Relaxed point defects in Na4TeO5 (P-1)

Each is one defect in a periodic cell, named by the atoms that it adds and removes. Nearby atoms may have rearranged, and its site needn't be the most stable one. Unless it was free, the lattice is the bulk crystal's, which may come from another functional.

O in place of one Te atom (Na40O51Te9, charge -5, atomic moments summing to 0.9 μB), loosely relaxed in r2SCAN+rVV10:
100
Lattice="7.4498 6.4339 5.0915 3.4967 -3.1833 10.467 8.4522 -7.9562 -0.2032" pbc="T T T"
Na 2.218 -0.991 0.966
Na 4.326 -3.72 1.494
O 7.589 -4.76 1.862
Na 3.149 1.778 1.984
O 10.035 -7.542 2.265
Na 4.98 -0.758 2.518
Na 6.891 -3.187 3.03
O 8.974 -2.082 3.023
Na 8.846 -5.936 3.217
O 3.358 -2.201 3.18
O 10.63 -4.242 3.359
O 4.942 -4.302 3.591
Na 6.049 2.021 3.555
Na 7.813 -0.404 3.993
O 9.871 0.667 4.013
Na 2.231 -0.451 4.24
O 4.301 0.606 4.197
O 11.319 -1.695 4.408
Te 9.754 -3.014 4.491
Te 6.967 4.895 4.529
O 5.714 -1.7 4.603
Te 4.101 -3.052 4.711
O 5.348 3.776 4.738
Na 11.769 -5.48 4.868
O 8.145 -3.903 4.902
Na 6.26 -5.405 4.953
Na 8.906 2.46 5.068
O 12.264 0.839 5.238
O 9.318 -7.044 5.333
O 14.562 -1.782 5.459
O 6.685 0.812 5.496
Te 10.689 -0.121 5.574
O 9.115 -1.424 5.706
Te 5.058 -0.12 5.776
O 3.478 -1.477 5.874
O 10.586 -3.813 6.045
Na 12.677 -2.783 6.038
O 7.783 4.05 6.115
O 4.94 -3.83 6.24
Na 6.952 -2.679 6.369
O 12.629 -6.735 6.595
Na 8.756 -5.221 6.625
O 9.821 1.148 6.708
Na 6.015 2.752 6.681
Na 13.775 -0.03 6.822
Na 10.518 -7.654 7.105
O 11.495 -0.991 7.085
O 5.805 -0.97 7.311
Na 15.555 -2.223 7.403
Na 7.788 0.247 7.479
Na 9.695 -2.382 7.675
Na 11.615 -5.037 8.061
O 13.567 -3.764 8.13
Na 3.915 -2.283 8.075
Na 8.774 3.246 8.092
Na 5.808 -5.006 8.179
O 7.855 -3.742 8.27
Na 13.233 -7.528 8.745
O 9.555 -5.835 8.66
Na 10.718 0.521 8.732
O 6.873 2.152 8.73
O 11.298 -8.565 8.784
Na 12.407 -2.011 9.062
O 14.409 -0.923 9.118
O 8.876 -0.918 9.262
Na 6.469 -2.099 9.366
O 15.909 -3.221 9.548
O 4.606 -3.742 9.56
Te 14.386 -4.595 9.658
O 10.26 -3.283 9.681
Te 8.653 -4.615 9.786
O 12.802 -5.566 9.974
O 7.087 -5.64 10.082
O 9.931 2.414 10.078
Na 10.531 -7.282 10.355
Na 7.953 0.977 10.36
O 13.469 -9.028 10.528
O 11.222 -0.765 10.579
O 6.176 -0.217 10.607
Te 15.205 -1.638 10.682
O 13.652 -3.007 10.812
Te 9.605 -1.711 10.844
O 8.009 -3.004 10.921
O 15.226 -5.281 11.224
O 9.442 -5.333 11.35
Na 11.542 -4.385 11.425
Na 17.263 -4.19 11.399
Na 13.067 -7.118 11.745
O 14.307 -0.361 11.807
Na 10.609 1.136 11.897
O 8.753 -0.461 11.973
O 15.961 -2.479 12.209
O 10.366 -2.622 12.368
Na 12.35 -1.374 12.496
Na 14.289 -3.952 12.842
Na 16.13 -6.556 13.132
O 9.618 2.524 13.408
Na 15.25 -1.074 13.87
O 11.278 0.27 13.871
Na 17.23 -3.586 14.384

O in place of one Te atom (Na40O51Te9, charge -7, atomic moments summing to 0.9 μB), loosely relaxed in r2SCAN+rVV10:
100
Lattice="7.4498 6.4339 5.0915 3.4967 -3.1833 10.467 8.4522 -7.9562 -0.2032" pbc="T T T"
O 8.25 -5.667 1.007
Na 2.22 -0.991 0.963
Na 4.259 -3.605 1.517
O 7.596 -4.712 1.86
Na 3.013 1.855 1.896
O 10.018 -7.584 2.28
Na 5.016 -0.718 2.513
O 8.942 -2.166 2.929
Na 6.909 -3.142 3.042
O 3.393 -2.165 3.193
Na 8.887 -5.98 3.312
O 10.552 -4.405 3.316
Na 6.084 2.017 3.534
O 4.998 -4.265 3.581
O 9.854 0.902 3.856
Na 7.972 -0.424 4.032
O 11.345 -2.012 4.212
Na 2.263 -0.453 4.247
O 4.345 0.603 4.207
Te 9.741 -3.086 4.46
Te 6.947 4.913 4.527
O 5.735 -1.714 4.587
O 8.146 -4.151 4.736
Te 4.135 -3.032 4.711
O 5.371 3.745 4.727
Na 11.781 -5.494 4.847
Na 6.205 -5.454 4.992
Na 8.784 2.407 5.077
O 12.375 1.053 5.309
O 9.376 -7.085 5.364
O 14.505 -1.807 5.453
O 6.738 0.815 5.495
O 8.887 -1.788 5.638
Te 10.752 0.06 5.643
Te 5.113 -0.122 5.773
O 3.502 -1.473 5.878
O 10.59 -3.932 6.044
Na 12.589 -2.75 6.002
O 7.781 4.076 6.102
O 4.948 -3.833 6.243
Na 7.007 -2.765 6.308
O 12.671 -6.753 6.605
Na 8.78 -5.229 6.608
Na 6.021 2.773 6.686
O 9.844 1.392 6.818
Na 13.748 -0.074 6.861
Na 10.561 -7.677 7.111
O 5.837 -0.999 7.283
O 11.672 -0.928 7.265
Na 15.544 -2.228 7.393
Na 7.841 0.216 7.503
Na 9.796 -2.345 7.602
Na 11.628 -4.991 7.999
Na 3.911 -2.282 8.046
O 13.6 -3.735 8.117
Na 8.838 3.208 8.053
Na 5.82 -4.967 8.233
O 7.895 -3.73 8.263
O 9.582 -5.822 8.666
Na 10.753 0.549 8.746
O 6.918 2.208 8.709
O 11.285 -8.588 8.811
Na 13.249 -7.578 8.802
Na 12.453 -1.99 9.082
O 14.468 -0.909 9.125
O 8.96 -0.913 9.246
Na 6.507 -2.06 9.378
Te 14.402 -4.582 9.641
O 4.579 -3.673 9.588
O 15.939 -3.208 9.564
O 10.307 -3.28 9.667
Te 8.7 -4.577 9.784
O 12.792 -5.525 9.928
O 7.118 -5.561 10.102
O 9.97 2.443 10.08
Na 10.453 -7.258 10.292
Na 7.847 0.9 10.365
O 6.121 -0.308 10.527
O 11.268 -0.734 10.606
Te 15.24 -1.645 10.698
O 13.68 -2.983 10.807
Te 9.648 -1.69 10.837
O 8.062 -3.005 10.911
O 15.201 -5.261 11.22
O 9.494 -5.327 11.355
Na 11.595 -4.352 11.434
Na 17.236 -4.223 11.396
Na 13.246 -7.082 11.651
O 14.356 -0.34 11.795
Na 10.582 1.149 11.891
O 8.81 -0.453 11.976
O 15.985 -2.485 12.232
O 10.398 -2.616 12.356
Na 12.385 -1.337 12.509
Na 14.253 -3.932 12.906
Na 16.056 -6.541 13.195
O 9.604 2.54 13.403
Na 15.213 -1.033 13.873
O 11.286 0.334 13.86
Na 17.172 -3.575 14.404

Na in place of one O atom (Na41O49Te10, charge +1), loosely relaxed in r2SCAN+rVV10:
100
Lattice="7.4498 6.4339 5.0915 3.4967 -3.1833 10.467 8.4522 -7.9562 -0.2032" pbc="T T T"
Na 2.442 -1.112 1.053
O 7.897 -5.377 1.546
Na 4.054 -3.548 1.46
O 9.645 -7.409 1.932
Na 3.245 1.741 2.166
Na 5.102 -0.766 2.538
Na 6.96 -3.136 3.018
O 9.012 -2.151 2.98
O 3.316 -2.168 3.143
O 10.706 -4.258 3.389
Na 8.992 -5.774 3.494
O 5.017 -4.258 3.553
Na 6.034 2.081 3.575
Na 7.82 -0.419 3.964
O 9.842 0.649 3.988
Na 2.17 -0.449 4.175
O 4.225 0.648 4.168
O 11.361 -1.664 4.392
Te 9.799 -3.005 4.5
Te 7.03 4.912 4.517
O 13.89 -4.018 4.61
O 5.685 -1.691 4.559
Te 4.107 -3.007 4.68
O 8.19 -3.975 4.791
Na 11.569 -5.6 5.017
Na 8.807 2.354 5.019
O 12.229 0.929 5.134
Na 5.928 -5.475 5.234
O 9.492 -6.986 5.368
O 6.639 0.848 5.433
Te 10.695 -0.089 5.532
O 14.798 -1.523 5.576
O 9.158 -1.428 5.696
Te 5.032 -0.106 5.736
O 3.45 -1.444 5.836
Na 12.615 -2.781 5.957
O 7.886 4.089 6.019
O 10.599 -3.771 6.065
O 4.922 -3.77 6.232
Na 6.998 -2.689 6.292
O 12.594 -6.801 6.65
Na 8.795 -5.183 6.668
O 9.832 1.15 6.696
Na 5.994 2.72 6.688
Na 13.207 1.009 6.995
O 11.643 -0.887 7.062
Na 10.594 -7.748 7.277
O 5.806 -0.973 7.261
Na 7.815 0.184 7.331
Na 15.767 -2.719 7.491
Na 13.861 -1.28 7.611
Na 9.722 -2.344 7.701
Na 4.03 -2.363 7.856
Na 11.65 -4.947 7.976
O 13.659 -3.575 8.126
Na 5.948 -4.928 8.192
Na 8.835 2.954 8.153
O 7.946 -3.729 8.291
Na 13.444 -7.468 8.7
O 9.64 -5.854 8.691
O 6.78 2.099 8.722
Na 10.632 0.504 8.754
O 11.563 -8.938 9.311
Na 6.732 -2.023 9.294
O 8.81 -0.923 9.321
Na 12.194 -2.309 9.35
O 16.007 -3.397 9.548
Te 14.408 -4.576 9.689
O 10.261 -3.285 9.739
Te 8.721 -4.615 9.807
O 12.784 -5.576 9.88
O 4.61 -3.317 9.867
O 9.992 2.396 10.039
O 7.114 -5.574 10.076
Na 10.774 -7.012 10.274
Na 7.835 0.895 10.352
O 11.209 -0.738 10.591
Te 15.283 -1.525 10.705
Te 12.359 -9.741 10.85
O 13.631 -3.158 10.847
O 5.486 -0.781 10.805
Te 9.582 -1.692 10.901
O 8.03 -3.034 10.991
O 15.188 -5.408 11.244
Na 17.217 -4.242 11.292
O 9.502 -5.413 11.384
Na 11.6 -4.307 11.45
Na 13.419 -6.793 11.793
O 14.367 -0.265 11.885
Na 10.576 1.165 11.858
O 8.7 -0.421 12.003
O 16.028 -2.429 12.207
O 10.381 -2.556 12.413
Na 12.415 -1.387 12.493
Na 14.307 -3.92 12.832
Na 16.19 -6.522 13.166
O 9.728 2.641 13.506
O 11.416 0.498 13.841
Na 15.189 -0.993 13.863
Na 16.988 -3.593 14.293

Na in place of one O atom (Na41O49Te10, charge +3), loosely relaxed in r2SCAN+rVV10:
100
Lattice="7.4498 6.4339 5.0915 3.4967 -3.1833 10.467 8.4522 -7.9562 -0.2032" pbc="T T T"
Na 2.451 -1.111 1.04
Na 4.048 -3.519 1.455
O 7.803 -5.497 1.567
O 9.656 -7.417 1.916
Na 3.24 1.737 2.122
Na 5.078 -0.759 2.535
Na 6.934 -3.115 3.02
O 8.992 -2.163 2.978
O 3.295 -2.147 3.152
Na 9.028 -5.753 3.438
O 10.705 -4.24 3.367
Na 6.047 2.059 3.54
O 5.006 -4.225 3.58
Na 7.812 -0.418 3.963
O 9.869 0.64 3.977
Na 2.219 -0.387 4.137
O 4.227 0.679 4.178
O 11.367 -1.676 4.396
Te 9.793 -3.011 4.501
Te 7.037 4.875 4.507
O 13.884 -4.045 4.609
O 5.661 -1.668 4.579
Te 4.086 -2.98 4.694
O 8.184 -3.993 4.791
Na 11.869 -5.398 4.945
Na 8.768 2.298 5.013
O 9.213 -7.104 5.226
Na 6.174 -5.261 5.23
O 12.255 0.929 5.156
O 6.647 0.852 5.439
O 14.82 -1.586 5.548
Te 10.713 -0.1 5.53
O 9.164 -1.438 5.687
Te 5.025 -0.079 5.743
O 3.417 -1.409 5.854
Na 12.623 -2.767 5.952
O 7.9 4.06 6.009
O 10.604 -3.794 6.052
O 4.906 -3.745 6.246
Na 6.999 -2.638 6.302
Na 8.827 -5.199 6.639
O 12.594 -6.747 6.654
O 9.852 1.134 6.693
Na 6.046 2.713 6.66
O 11.658 -0.905 7.062
Na 13.112 0.998 7.083
O 5.783 -0.936 7.281
Na 7.855 0.105 7.289
Na 10.717 -7.777 7.413
Na 15.858 -2.743 7.496
Na 13.925 -1.202 7.496
Na 9.706 -2.352 7.692
Na 4.027 -2.353 7.863
Na 11.569 -4.94 7.986
Na 8.951 2.856 8.011
O 7.933 -3.75 8.248
O 13.746 -3.472 8.179
Na 5.858 -4.77 8.273
Na 13.411 -7.456 8.72
O 9.588 -5.91 8.666
O 6.867 2.216 8.709
Na 10.652 0.499 8.773
O 11.539 -8.951 9.314
Na 12.148 -2.264 9.293
Na 6.725 -1.99 9.291
O 8.8 -0.926 9.3
Te 14.418 -4.555 9.645
O 10.249 -3.317 9.708
O 15.994 -3.159 9.685
Te 8.699 -4.625 9.776
O 12.789 -5.439 9.888
O 4.617 -3.325 9.852
O 7.082 -5.571 10.043
O 9.965 2.414 10.033
Na 10.403 -7.257 10.321
Na 7.918 0.941 10.331
O 11.185 -0.762 10.582
Te 12.349 -9.766 10.838
O 5.442 -0.75 10.811
O 13.77 -2.918 10.856
Te 9.559 -1.705 10.882
O 8.013 -3.043 10.959
Te 15.389 -1.831 10.999
O 15.187 -5.295 11.211
O 9.457 -5.431 11.36
Na 17.333 -4.318 11.376
Na 11.482 -4.352 11.45
O 14.353 -0.449 11.703
Na 13.366 -6.787 11.776
Na 10.613 1.14 11.83
O 8.686 -0.426 11.983
O 10.359 -2.58 12.391
O 16.187 -2.555 12.479
Na 12.323 -1.332 12.5
Na 14.231 -3.994 12.888
Na 16.211 -6.564 13.147
O 9.735 2.6 13.496
O 11.422 0.465 13.828
Na 15.102 -0.978 13.938
Na 16.994 -3.685 14.362

Na in place of one O atom (Na41O49Te10, charge -1), loosely relaxed in r2SCAN+rVV10:
100
Lattice="7.4498 6.4339 5.0915 3.4967 -3.1833 10.467 8.4522 -7.9562 -0.2032" pbc="T T T"
Na 2.385 -1.151 1.096
O 7.986 -5.239 1.429
Na 4.167 -3.681 1.483
O 9.644 -7.351 1.855
Na 3.222 1.769 2.137
Na 4.977 -0.742 2.544
Na 6.985 -3.63 2.587
O 3.238 -2.199 2.955
O 8.837 -2.093 3.019
O 5.026 -4.537 3.401
O 10.592 -4.216 3.354
Na 8.815 -5.888 3.498
Na 5.961 2.175 3.568
Na 7.963 0.042 3.798
O 9.978 0.748 3.977
O 4.145 0.86 4.026
Na 2.231 -0.463 4.106
O 11.307 -1.668 4.365
Te 9.749 -2.975 4.502
Te 6.97 4.97 4.547
O 13.801 -3.923 4.64
Te 4.169 -3.087 4.574
Na 6.998 -1.982 4.618
O 8.112 -3.906 4.84
Na 11.624 -5.503 4.977
Na 8.758 2.436 5.139
O 9.4 -7.104 5.338
O 12.332 0.855 5.268
O 6.748 1.062 5.419
O 14.757 -1.394 5.506
O 9.078 -1.388 5.622
Te 10.71 -0.063 5.555
Te 5.085 -0.047 5.627
O 3.271 -1.483 5.868
O 10.549 -3.763 6.046
Na 12.635 -2.679 6.093
O 7.76 4.233 6.121
O 4.96 -3.999 6.309
O 12.656 -6.759 6.595
Na 8.778 -5.268 6.647
Na 6.862 -2.969 6.717
O 9.805 1.16 6.668
Na 5.985 2.773 6.694
Na 10.717 -7.928 7.09
O 11.444 -0.995 7.053
Na 13.451 0.163 7.185
O 5.955 -0.995 7.309
Na 7.811 0.237 7.308
Na 15.361 -2.33 7.54
Na 9.678 -2.342 7.683
Na 4.079 -2.385 7.75
Na 11.618 -4.979 8
O 13.566 -3.729 8.135
Na 8.784 3.116 8.132
Na 5.885 -4.984 8.27
O 7.957 -3.779 8.329
Na 13.472 -7.489 8.623
O 9.63 -5.868 8.693
Na 10.648 0.515 8.705
O 6.815 2.125 8.749
Na 12.391 -2.024 9.122
O 11.604 -8.92 9.216
O 14.455 -0.923 9.168
Na 6.757 -1.979 9.314
O 8.819 -0.93 9.298
O 15.912 -3.254 9.566
Te 14.361 -4.591 9.66
O 10.286 -3.275 9.723
Te 8.74 -4.632 9.835
O 4.596 -3.314 9.832
O 12.762 -5.575 9.947
O 10.011 2.342 9.95
O 7.146 -5.609 10.105
Na 10.619 -7.142 10.217
Na 13.351 0.798 10.225
Na 7.945 0.959 10.315
O 11.215 -0.739 10.572
Te 15.274 -1.671 10.731
O 5.522 -0.745 10.738
Te 12.383 -9.689 10.784
O 13.686 -3.019 10.833
Te 9.605 -1.681 10.87
O 8.061 -3.037 10.974
O 15.167 -5.361 11.228
Na 17.305 -4.247 11.212
O 9.552 -5.396 11.397
Na 11.575 -4.263 11.41
Na 13.361 -6.823 11.758
O 14.39 -0.412 11.854
Na 10.6 1.18 11.851
O 8.71 -0.403 11.957
O 16.055 -2.537 12.25
O 10.383 -2.533 12.41
Na 12.395 -1.269 12.441
Na 14.29 -3.922 12.829
Na 16.144 -6.489 13.176
O 9.7 2.637 13.483
Na 15.255 -1.035 13.893
O 11.356 0.492 13.929
Na 17.01 -3.569 14.228

Na in place of one O atom (Na41O49Te10, charge -3), loosely relaxed in r2SCAN+rVV10:
100
Lattice="7.4498 6.4339 5.0915 3.4967 -3.1833 10.467 8.4522 -7.9562 -0.2032" pbc="T T T"
Na 2.387 -1.147 1.103
O 7.968 -5.275 1.43
Na 4.158 -3.633 1.495
O 9.647 -7.381 1.837
Na 3.201 1.791 2.17
Na 5.027 -0.757 2.54
Na 6.965 -3.633 2.586
O 8.617 -2.105 2.825
O 3.249 -2.182 2.976
O 10.602 -4.512 3.265
O 5.015 -4.521 3.43
Na 8.795 -5.961 3.478
Na 5.955 2.178 3.556
Na 8.024 0.015 3.791
O 4.189 0.801 4.027
O 9.981 0.869 3.964
Na 2.253 -0.489 4.123
O 11.587 -1.338 4.407
Te 9.776 -3.192 4.463
Te 6.959 4.976 4.541
O 13.797 -3.917 4.639
Te 4.18 -3.094 4.594
Na 7.187 -1.983 4.607
O 8.042 -4.084 4.827
Na 11.617 -5.613 4.99
Na 6.046 -5.551 5.114
Na 8.779 2.451 5.122
O 9.408 -7.146 5.333
O 12.347 1.043 5.348
O 6.736 1.095 5.411
O 14.772 -1.396 5.5
Te 10.733 -0.012 5.549
Te 5.135 -0.068 5.639
O 9.072 -1.087 5.732
O 3.283 -1.482 5.893
Na 12.543 -2.666 6.059
O 7.758 4.236 6.112
O 10.612 -4.005 6.161
O 4.956 -4.017 6.334
O 12.685 -6.796 6.602
Na 8.805 -5.306 6.656
Na 6.862 -2.97 6.679
O 9.879 1.297 6.688
Na 5.968 2.78 6.696
Na 10.727 -7.928 7.108
O 11.473 -0.938 7.105
Na 7.896 0.223 7.234
Na 13.42 0.188 7.188
O 5.987 -0.993 7.343
Na 15.352 -2.342 7.535
Na 9.704 -2.339 7.593
Na 4.086 -2.382 7.758
Na 11.6 -4.976 8.005
O 13.58 -3.724 8.138
Na 8.835 3.042 8.082
Na 5.876 -5.002 8.243
O 7.944 -3.771 8.306
Na 13.478 -7.48 8.633
O 9.603 -5.888 8.712
Na 10.657 0.521 8.697
O 6.831 2.135 8.749
Na 12.377 -2.004 9.082
O 11.603 -8.912 9.218
O 14.455 -0.943 9.168
Na 6.77 -1.963 9.299
O 8.817 -0.924 9.293
O 15.916 -3.262 9.572
Te 14.362 -4.593 9.661
O 10.259 -3.269 9.706
Te 8.711 -4.625 9.818
O 4.597 -3.314 9.82
O 12.772 -5.58 9.919
O 10.011 2.347 9.966
O 7.1 -5.57 10.086
Na 10.408 -7.258 10.277
Na 7.931 0.959 10.319
O 11.211 -0.741 10.573
Te 15.271 -1.686 10.738
O 5.52 -0.748 10.732
Te 12.386 -9.692 10.782
O 13.686 -3.017 10.832
Te 9.597 -1.673 10.863
O 8.044 -3.024 10.966
O 15.157 -5.36 11.236
Na 17.3 -4.248 11.232
O 9.495 -5.38 11.38
Na 11.526 -4.291 11.379
Na 13.284 -6.805 11.782
O 14.392 -0.411 11.845
Na 10.592 1.169 11.849
O 8.701 -0.394 11.95
O 16.046 -2.541 12.255
O 10.368 -2.521 12.4
Na 12.409 -1.301 12.435
Na 14.187 -3.943 12.894
Na 16.059 -6.403 13.258
O 9.693 2.651 13.482
Na 15.234 -1.021 13.898
O 11.341 0.501 13.922
Na 16.982 -3.519 14.278

Na in place of one O atom (Na41O49Te10, charge +2, atomic moments summing to 0.7 μB), loosely relaxed in r2SCAN+rVV10:
100
Lattice="7.4498 6.4339 5.0915 3.4967 -3.1833 10.467 8.4522 -7.9562 -0.2032" pbc="T T T"
Na 2.44 -1.118 1.039
Na 4.055 -3.532 1.455
O 7.827 -5.469 1.576
O 9.641 -7.43 1.923
Na 3.237 1.73 2.135
Na 5.087 -0.764 2.538
Na 6.947 -3.117 3.012
O 9.002 -2.152 2.98
O 3.309 -2.159 3.148
O 10.699 -4.246 3.371
Na 9.031 -5.784 3.481
O 5.016 -4.236 3.571
Na 6.04 2.065 3.551
Na 7.817 -0.414 3.96
O 9.858 0.648 3.989
Na 2.203 -0.423 4.155
O 4.231 0.662 4.172
O 11.366 -1.666 4.396
Te 9.795 -3.005 4.5
Te 7.022 4.883 4.506
O 13.873 -4.043 4.604
O 5.678 -1.677 4.574
Te 4.099 -2.991 4.691
O 8.186 -3.985 4.794
Na 11.778 -5.46 4.964
Na 8.768 2.312 5.018
Na 6.165 -5.287 5.22
O 12.248 0.938 5.15
O 9.409 -7.06 5.341
O 6.646 0.851 5.439
Te 10.708 -0.092 5.533
O 14.798 -1.57 5.554
O 9.163 -1.431 5.693
Te 5.03 -0.09 5.742
O 3.439 -1.427 5.846
Na 12.627 -2.762 5.959
O 7.886 4.064 6.005
O 10.606 -3.778 6.055
O 4.922 -3.753 6.241
Na 7.012 -2.644 6.308
O 12.598 -6.767 6.649
Na 8.832 -5.194 6.656
O 9.846 1.145 6.7
Na 6.017 2.719 6.678
O 11.655 -0.892 7.064
Na 13.138 0.982 7.063
Na 10.638 -7.757 7.306
O 5.794 -0.947 7.277
Na 7.838 0.147 7.318
Na 15.816 -2.756 7.49
Na 13.931 -1.232 7.563
Na 9.721 -2.345 7.698
Na 4.025 -2.357 7.862
Na 11.616 -4.945 7.992
Na 8.909 2.895 8.065
Na 5.897 -4.857 8.227
O 13.707 -3.519 8.156
O 7.938 -3.74 8.266
Na 13.409 -7.456 8.72
O 9.617 -5.883 8.678
O 6.835 2.177 8.718
Na 10.655 0.501 8.77
O 11.535 -8.955 9.317
Na 12.175 -2.281 9.328
Na 6.721 -2.007 9.295
O 8.796 -0.924 9.309
O 16.005 -3.262 9.63
Te 14.416 -4.555 9.672
O 10.252 -3.301 9.722
Te 8.711 -4.623 9.787
O 12.795 -5.498 9.885
O 4.602 -3.329 9.858
O 9.98 2.409 10.038
O 7.098 -5.573 10.055
Na 10.484 -7.202 10.306
Na 7.906 0.939 10.338
O 11.186 -0.753 10.587
Te 12.338 -9.765 10.848
Te 15.317 -1.678 10.829
O 5.446 -0.773 10.814
O 13.701 -3.036 10.863
Te 9.567 -1.701 10.889
O 8.016 -3.041 10.972
O 15.19 -5.356 11.225
Na 17.272 -4.266 11.333
O 9.475 -5.419 11.375
Na 11.541 -4.33 11.44
Na 13.38 -6.786 11.775
O 14.348 -0.344 11.814
Na 10.605 1.152 11.838
O 8.684 -0.428 11.99
O 16.08 -2.49 12.335
O 10.361 -2.573 12.402
Na 12.354 -1.349 12.492
Na 14.274 -3.955 12.864
Na 16.197 -6.551 13.137
O 9.725 2.613 13.494
O 11.41 0.472 13.831
Na 15.135 -0.99 13.894
Na 16.97 -3.641 14.301

Na in place of one Te atom (Na41O50Te9, charge -5), loosely relaxed in r2SCAN+rVV10:
100
Lattice="7.4498 6.4339 5.0915 3.4967 -3.1833 10.467 8.4522 -7.9562 -0.2032" pbc="T T T"
Na 2.27 -1.04 1.018
Na 4.289 -3.682 1.478
O 7.792 -4.883 1.706
Na 3.134 1.759 1.966
O 9.934 -7.526 2.196
Na 5.049 -0.758 2.508
Na 6.989 -3.332 2.933
O 8.998 -2.097 3.015
O 3.399 -2.197 3.124
Na 8.874 -5.925 3.316
O 10.678 -4.224 3.386
O 4.993 -4.314 3.558
Na 6.07 2.063 3.55
Na 7.812 -0.436 3.975
O 9.86 0.675 4.016
Na 2.234 -0.427 4.172
O 4.323 0.626 4.164
O 11.327 -1.664 4.42
O 13.824 -4.129 4.547
Te 9.778 -3.011 4.499
Te 6.976 4.947 4.539
O 5.746 -1.702 4.558
Te 4.143 -3.034 4.665
Na 11.75 -5.498 4.881
O 8.176 -3.936 4.873
Na 6.108 -5.493 5.065
Na 8.813 2.413 5.075
O 12.252 0.872 5.261
O 9.358 -7.06 5.378
O 14.591 -1.695 5.462
O 6.705 0.838 5.463
Te 10.68 -0.099 5.582
O 9.117 -1.424 5.704
Te 5.076 -0.104 5.745
O 3.502 -1.46 5.813
Na 12.697 -2.739 6.033
O 10.605 -3.794 6.064
O 7.784 4.077 6.107
O 4.957 -3.812 6.217
Na 6.986 -2.684 6.329
O 12.644 -6.736 6.581
Na 8.769 -5.224 6.631
O 9.797 1.163 6.71
Na 6.014 2.768 6.679
Na 13.683 0.07 6.931
O 11.484 -0.962 7.1
Na 10.564 -7.709 7.167
O 5.831 -0.971 7.255
Na 15.506 -2.244 7.444
Na 7.781 0.261 7.477
Na 9.711 -2.37 7.679
Na 11.632 -4.993 8.023
Na 3.937 -2.308 7.954
O 13.595 -3.723 8.114
Na 8.788 3.243 8.105
Na 5.82 -4.925 8.24
O 7.895 -3.735 8.268
O 9.591 -5.827 8.659
Na 10.667 0.554 8.741
O 6.878 2.173 8.723
Na 13.269 -7.544 8.754
O 11.359 -8.673 8.857
Na 12.416 -2.004 9.07
O 14.425 -0.897 9.161
O 8.886 -0.921 9.267
Na 6.578 -2.046 9.358
Te 14.39 -4.578 9.647
O 4.602 -3.613 9.633
O 15.924 -3.215 9.565
O 10.304 -3.268 9.68
Te 8.696 -4.604 9.79
O 12.786 -5.517 9.938
O 9.976 2.444 10.035
O 7.119 -5.613 10.082
Na 10.605 -7.222 10.299
Na 7.668 0.786 10.385
O 11.249 -0.732 10.573
O 5.908 -0.446 10.634
Te 15.232 -1.639 10.712
Na 12.409 -9.61 10.792
O 13.664 -2.99 10.818
Te 9.634 -1.696 10.846
O 8.065 -3.022 10.928
O 15.195 -5.29 11.224
O 9.491 -5.35 11.347
Na 11.57 -4.357 11.422
Na 17.254 -4.223 11.352
Na 13.242 -6.991 11.736
O 14.338 -0.366 11.848
Na 10.582 1.16 11.868
O 8.788 -0.45 11.977
O 15.977 -2.497 12.238
O 10.413 -2.598 12.37
Na 12.366 -1.337 12.514
Na 14.288 -3.94 12.846
Na 16.162 -6.575 13.121
O 9.635 2.542 13.406
Na 15.252 -1.054 13.889
O 11.313 0.355 13.871
Na 17.146 -3.572 14.331
